Relaxed point defects in Ag2InAlSe4 (I-4)

Each is one defect in a periodic cell, named by the atoms that it adds and removes. Nearby atoms may have rearranged, and its site needn't be the most stable one. Unless it was free, the lattice is the bulk crystal's, which may come from another functional.

In in place of one Se atom (Ag12Al6In7Se23, charge +3), relaxed in r2SCAN+rVV10:
48
Lattice="-9.0763 3.0254 -5.6582 -3.0254 9.0763 5.6582 3.0254 9.0763 -5.6582" pbc="T T T"
Ag -5.806 8.68 -8.535
Al -3.118 12.077 -8.527
Se -7.688 13.432 -7.305
Se -4.382 10.525 -7.181
Se -7.649 7.482 -7.088
In -6.499 11.485 -6.158
Ag -2.991 8.629 -5.896
In 0.048 12.028 -5.652
Ag -8.984 9.214 -5.61
Ag -9.111 20.985 -5.558
In -6.235 5.968 -5.516
Se -7.328 16.301 -4.478
Se -1.422 10.262 -4.405
Se -4.708 7.647 -4.203
Se -7.63 4.408 -4.048
Se 1.44 7.456 -4.04
Se -7.494 10.667 -3.992
In -3.842 14.053 -3.886
Al -0.06 8.969 -2.926
Al -6.026 9.128 -2.873
Ag -9.158 6.217 -2.821
Ag -2.616 11.716 -2.651
Ag -9.188 12.366 -2.723
Ag -3.228 6.117 -2.622
Al -6.662 15.863 -2.27
Se -4.385 16.384 -1.79
Se -1.479 13.806 -1.584
Se -4.683 4.265 -1.454
Se -7.424 7.714 -1.525
Se -1.465 7.686 -1.463
Se -10.646 10.508 -1.531
Se -4.641 10.556 -1.522
Se -1.29 1.618 -1.394
Se -7.485 13.862 -1.378
Ag -5.557 6.377 -0.341
Ag -0.165 11.951 -0.232
In -9.042 9.129 -0.054
In -3.03 9.159 -0.008
Ag -5.982 12.159 0.041
In -3.067 15.049 0.115
Se -1.673 4.688 1.422
Se -7.73 10.761 1.431
Se -1.699 10.799 1.491
Se -4.424 7.617 1.589
Se -4.546 13.605 1.636
Al -2.986 6.115 2.789
Ag -6.03 9.408 2.824
Al -3.07 12.183 2.878

In in place of one Se atom (Ag12Al6In7Se23, charge -1), relaxed in r2SCAN+rVV10:
48
Lattice="-9.0763 3.0254 -5.6582 -3.0254 9.0763 5.6582 3.0254 9.0763 -5.6582" pbc="T T T"
Ag -6.078 8.847 -8.605
Al -3.103 11.994 -8.589
Ag -6.138 15.137 -8.36
Se -4.657 10.719 -7.371
Se -7.784 7.488 -7.13
Se -7.712 13.454 -7.093
Ag -3.375 9.34 -5.651
In -6.091 18.074 -5.696
In -6.186 6.081 -5.631
In -5.9 12.226 -5.462
Se -1.325 10.367 -4.311
Se -4.759 7.693 -4.16
Se -7.523 10.45 -4.191
Se -7.403 16.421 -4.231
Se -7.523 4.465 -4.119
Se 1.419 7.627 -4.142
In -4.125 13.861 -4.02
Ag -3.026 6.18 -2.901
Ag -9.083 12.099 -2.858
Al -6.161 9.089 -2.836
Al 0.05 9.079 -2.83
Ag -3.142 18.114 -2.815
Ag -2.632 11.868 -2.694
Al -5.99 15.134 -2.696
Se -4.496 4.264 -1.783
Se -1.415 1.592 -1.564
Se -4.675 10.584 -1.598
Se -1.464 7.755 -1.517
Se -10.699 10.441 -1.527
Se -7.609 13.83 -1.478
Se -1.533 13.906 -1.505
Se -7.402 7.6 -1.416
Se -4.813 16.748 -1.305
Ag -5.625 5.952 -0.211
Ag -0.091 12.199 -0.161
In -3.026 3 -0.074
In -3.025 9.237 -0.057
Ag -6.124 12.197 -0.065
Ag -0.148 6.079 0.038
In -3.156 15.287 0.022
Se -4.404 7.603 1.421
Se -7.714 10.648 1.372
Se -1.723 4.595 1.512
Se -1.605 10.766 1.478
Se -4.446 13.544 1.451
Al -3.082 6.114 2.756
Al -3.058 12.127 2.796
Ag -3.022 9.069 5.653

In in place of one Se atom (Ag12Al6In7Se23, charge -3), loosely relaxed in r2SCAN+rVV10:
48
Lattice="-9.0763 3.0254 -5.6582 -3.0254 9.0763 5.6582 3.0254 9.0763 -5.6582" pbc="T T T"
Ag -6.076 8.876 -8.585
Se -4.565 10.709 -7.382
Se -7.68 13.476 -7.274
Se -7.789 7.447 -7.17
In -6.17 6.115 -5.622
Ag -3.395 9.251 -5.639
In -5.985 12.257 -5.578
In -6.008 18.082 -5.608
Ag -8.968 14.616 -5.3
Se -1.302 10.31 -4.375
Se -7.632 10.422 -4.402
Se 1.434 7.594 -4.192
Se -7.482 4.463 -4.102
Se -4.783 7.697 -4.088
Se -7.349 16.428 -4.146
In -4.207 13.571 -3.92
Ag -9.002 12.21 -3.011
Al -6.043 2.978 -2.878
Ag -2.911 6.107 -2.923
Al 0.016 8.995 -2.867
Al -6.119 9.349 -2.925
Ag -2.118 12.213 -2.87
Ag -9.014 6.178 -2.675
Al -5.955 15.06 -2.689
Al 0.001 15.067 -2.582
Ag -3.145 18.141 -2.641
Se -4.651 11.151 -2.264
Se -4.544 4.398 -1.635
Se -1.549 7.848 -1.551
Se -1.412 1.657 -1.453
Se -10.519 10.462 -1.48
Se -7.285 7.766 -1.42
Se -7.598 13.81 -1.427
Se -4.791 16.618 -1.226
Se -1.136 13.679 -1.006
In -3.841 9.089 -0.318
Ag -0.31 6.057 -0.168
Ag -6.011 11.991 -0.208
In -3.026 3.066 0.012
Ag -12.039 12.056 -0.028
In -3.064 15.129 -0.022
Ag -5.695 6.061 0.059
Se -1.925 10.443 1.431
Se -4.442 13.443 1.415
Se -7.607 10.686 1.452
Se -1.681 4.632 1.586
Se -4.443 7.395 1.914
Al -3.021 12.025 2.753

In in place of one Se atom (Ag12Al6In7Se23, charge +2, atomic moments summing to 0.6 μB), relaxed in r2SCAN+rVV10:
48
Lattice="-9.0763 3.0254 -5.6582 -3.0254 9.0763 5.6582 3.0254 9.0763 -5.6582" pbc="T T T"
Ag -6.054 12.117 -11.29
Ag -6.111 8.808 -8.709
Al -3.099 12.019 -8.575
Ag -6.152 15.055 -8.454
Se -4.545 10.547 -7.396
Se -7.696 7.458 -7.133
Se -7.721 13.457 -7.095
In -5.946 12.024 -5.777
In -6.092 6.054 -5.659
Ag -3.202 9.23 -5.62
In 0.073 12.064 -5.614
Se -7.375 16.448 -4.396
Se -7.468 4.469 -4.152
Se -4.648 7.617 -4.162
Se 1.405 7.634 -4.162
Se -1.35 10.413 -4.205
Se -7.419 10.521 -4.229
In -4.216 13.851 -4.146
Al -6.068 9.073 -2.912
Ag -9.109 12.092 -2.946
Al 0.005 9.006 -2.789
Ag -3.212 5.981 -2.631
Ag -2.775 11.868 -2.622
Al -6.201 15.458 -2.616
Se -7.497 7.673 -1.568
Se -7.505 13.79 -1.601
Se -1.575 13.87 -1.567
Se -1.423 1.62 -1.501
Se -1.51 7.673 -1.498
Se -10.706 10.51 -1.526
Se -4.707 10.526 -1.536
Se -4.747 4.229 -1.398
Se -4.652 16.706 -1.398
Ag -5.683 6.316 -0.311
In -9.04 9.154 -0.088
Ag -0.195 12.144 -0.145
Ag -6.046 12.262 -0.056
Ag -0.046 6.1 0.002
In -3.045 9.163 -0.036
In -3.145 15.181 0.097
Se -7.658 10.75 1.389
Se -1.644 4.652 1.514
Se -4.44 7.581 1.529
Se -1.675 10.742 1.486
Se -4.511 13.576 1.581
Al -3.032 6.1 2.788
Ag -6.127 9.181 2.814
Al -3.07 12.13 2.842

In in place of one Se atom (Ag12Al6In7Se23, charge -2, atomic moments summing to 0.5 μB), loosely relaxed in r2SCAN+rVV10:
48
Lattice="-9.0763 3.0254 -5.6582 -3.0254 9.0763 5.6582 3.0254 9.0763 -5.6582" pbc="T T T"
Ag -6.117 8.811 -8.671
Se -4.526 10.616 -7.477
Se -7.644 13.477 -7.27
Se -7.782 7.453 -7.162
In -5.898 12.149 -5.752
In -6.141 6.138 -5.639
Ag -3.372 9.317 -5.589
Ag -8.997 14.599 -5.332
Se -7.587 10.46 -4.457
Se -1.312 10.389 -4.325
Se 1.444 7.629 -4.199
Se -7.313 16.408 -4.204
Se -7.445 4.465 -4.135
Se -4.746 7.702 -4.094
In -4.375 13.484 -3.853
Ag -8.951 12.249 -3.072
Al -6.112 9.345 -2.975
Al -6.021 2.974 -2.908
Al 0.02 9.008 -2.86
Ag -2.961 6.076 -2.819
Ag -8.981 6.163 -2.702
Ag -3.102 18.139 -2.667
Ag -2.198 12.09 -2.645
Al 0.008 15.062 -2.61
Al -5.945 15.199 -2.622
Se -4.701 11.165 -2.209
Se -1.547 7.859 -1.552
Se -1.403 1.644 -1.456
Se -4.616 4.384 -1.548
Se -7.297 7.803 -1.459
Se -10.518 10.488 -1.541
Se -7.556 13.84 -1.45
Se -4.745 16.675 -1.183
Se -1.136 13.698 -1.003
In -3.835 9.059 -0.28
Ag -0.307 6.08 -0.153
Ag -6.015 12.056 -0.14
In -2.981 3.068 0.006
In -9.038 9.049 0.011
Ag -12.008 12.049 -0.04
In -3.06 15.129 0.024
Ag -5.882 6.027 0.058
Se -1.932 10.435 1.443
Se -7.584 10.678 1.445
Se -4.446 13.472 1.471
Se -1.656 4.63 1.584
Se -4.534 7.285 1.876
Al -3.012 12.025 2.768

In in place of one Ag atom (Ag11Al6In7Se24, charge +2), loosely relaxed in r2SCAN+rVV10:
48
Lattice="-9.0763 3.0254 -5.6582 -3.0254 9.0763 5.6582 3.0254 9.0763 -5.6582" pbc="T T T"
Ag -6.056 9.038 -8.476
Al -3.032 12.024 -8.458
Ag -6.091 15.162 -8.488
Se -4.48 10.684 -7.151
Se -7.632 13.499 -7.168
Se -7.689 7.455 -7.142
In -6.003 6.101 -5.742
Ag -3.077 9.05 -5.631
In -6.054 12.104 -5.642
In -0.077 12.153 -5.599
Ag -9.055 15.102 -5.645
In -5.994 18.101 -5.59
Se -7.46 4.437 -4.19
Se 1.408 7.656 -4.207
Se -7.455 10.506 -4.157
Se -1.414 10.478 -4.18
Se -4.649 13.712 -4.177
Se -7.45 16.534 -4.156
Se -4.692 7.629 -4.135
Al -0.072 15.127 -2.869
Ag -3.03 6.056 -2.825
Al -6.072 9.085 -2.832
Al -0.006 9.132 -2.819
Ag -9.045 12.131 -2.822
Ag -3.047 12.096 -2.832
Al -6.044 15.109 -2.844
Ag -3.057 18.121 -2.821
Se -1.414 1.625 -1.471
Se -4.649 4.41 -1.531
Se -7.495 7.68 -1.515
Se -1.393 7.679 -1.545
Se -10.694 10.482 -1.473
Se -4.638 10.461 -1.504
Se -7.443 13.718 -1.484
Se -1.398 13.702 -1.506
Se -4.658 16.52 -1.482
In -3.013 9.067 -0.058
In -3.067 15.055 -0.089
Ag -6.049 6.059 -0.002
Ag -0.008 6.095 0.015
Ag -5.994 12.11 0.016
Se -1.647 4.67 1.487
Se -4.426 7.504 1.474
Se -1.618 10.642 1.478
Se -7.66 10.696 1.491
Se -4.392 13.524 1.531
Al -2.954 12.094 2.783
In -3.024 9.076 5.656

One Ag vacancy (Ag23Al12In12Se48, charge -1), relaxed in r2SCAN+rVV10:
95
Lattice="-9.0763 -9.0763 -5.6582 -9.0763 9.0763 5.6582 -6.0509 6.0509 -11.3164" pbc="T T T"
Ag -15.041 -2.94 -16.852
Se -13.561 -1.475 -15.286
Se -13.651 1.568 -13.004
Se -13.501 -4.427 -12.801
Se -19.556 1.641 -12.794
In -15.148 -2.977 -11.395
Ag -12.202 0.098 -11.418
In -15.093 2.975 -11.401
In -21.166 3.031 -11.319
In -9.089 3.026 -11.299
Ag -18.163 6.057 -11.309
Se -16.516 1.412 -9.858
Se -13.755 4.604 -9.851
Se -10.456 -4.64 -9.802
Se -13.728 -1.419 -9.845
Se -10.484 1.381 -9.846
Se -19.798 4.639 -9.809
Se -7.697 4.637 -9.828
Se -16.513 7.48 -9.816
Se -10.465 7.458 -9.825
Ag -12.106 -3.012 -8.487
Al -15.123 0.001 -8.522
Al -9.091 -0.012 -8.483
Ag -18.135 3.014 -8.51
Ag -12.095 3.022 -8.507
Ag -6.051 3.035 -8.489
Al -15.126 6.032 -8.507
Al -21.21 6.075 -8.51
Al -9.048 6.082 -8.456
Ag -18.174 9.072 -8.47
Ag -12.088 9.071 -8.473
Se -7.517 7.507 -7.339
Se -16.537 -1.384 -7.162
Se -13.711 1.386 -7.162
Se -7.665 1.389 -7.162
Se -16.546 4.659 -7.155
Se -10.485 4.66 -7.155
Se -13.716 7.422 -7.157
Se -10.489 -7.445 -7.112
Se -10.481 -1.406 -7.119
Se -19.777 7.433 -7.13
Se -16.551 10.719 -7.146
Ag -8.983 8.977 -5.762
In -18.136 0.006 -5.657
In -12.112 -0.007 -5.659
In -6.053 0.002 -5.665
Ag -15.13 3.021 -5.652
In -18.163 6.044 -5.66
In -12.093 6.043 -5.663
Ag -15.133 9.071 -5.651
In -12.049 -6.015 -5.578
Ag -21.165 3.018 -5.648
Ag -9.065 3.032 -5.636
Ag -9.166 -3.111 -5.547
Se -13.491 -1.61 -4.154
Se -7.43 -1.613 -4.183
Se -10.732 1.61 -4.155
Se -4.66 1.602 -4.158
Se -13.492 4.452 -4.156
Se -7.401 4.469 -4.18
Se -16.769 7.645 -4.154
Se -10.695 7.67 -4.198
Se -13.483 10.496 -4.165
Se -16.766 1.612 -4.145
Se -10.644 -4.572 -3.974
Al -12.07 -3.047 -2.852
Al -6.074 -3.053 -2.805
Ag -15.13 -0.002 -2.804
Ag -9.064 -0.005 -2.833
Ag -3.021 0.014 -2.794
Al -18.153 3.025 -2.788
Al -12.118 3.026 -2.809
Al -6.027 3.047 -2.826
Ag -15.145 6.038 -2.799
Ag -9.071 6.051 -2.848
Al -12.085 9.074 -2.846
Se -10.693 -1.625 -1.489
Se -4.641 -1.649 -1.492
Se -13.548 1.66 -1.462
Se -7.465 1.658 -1.501
Se -16.741 4.418 -1.455
Se -10.679 4.422 -1.496
Se -4.595 4.403 -1.472
Se -13.51 7.697 -1.507
Se -10.672 10.46 -1.5
Ag -6.055 0.002 0.003
In -9.07 3.037 0.007
Ag -6.044 6.044 -0.004
Ag -12.094 6.069 0.009
In -15.18 2.995 0.086
Se -13.731 4.648 1.489
Se -7.685 4.642 1.515
Se -10.455 7.488 1.507
Al -9.074 6.067 2.852
Se -7.678 7.46 4.206
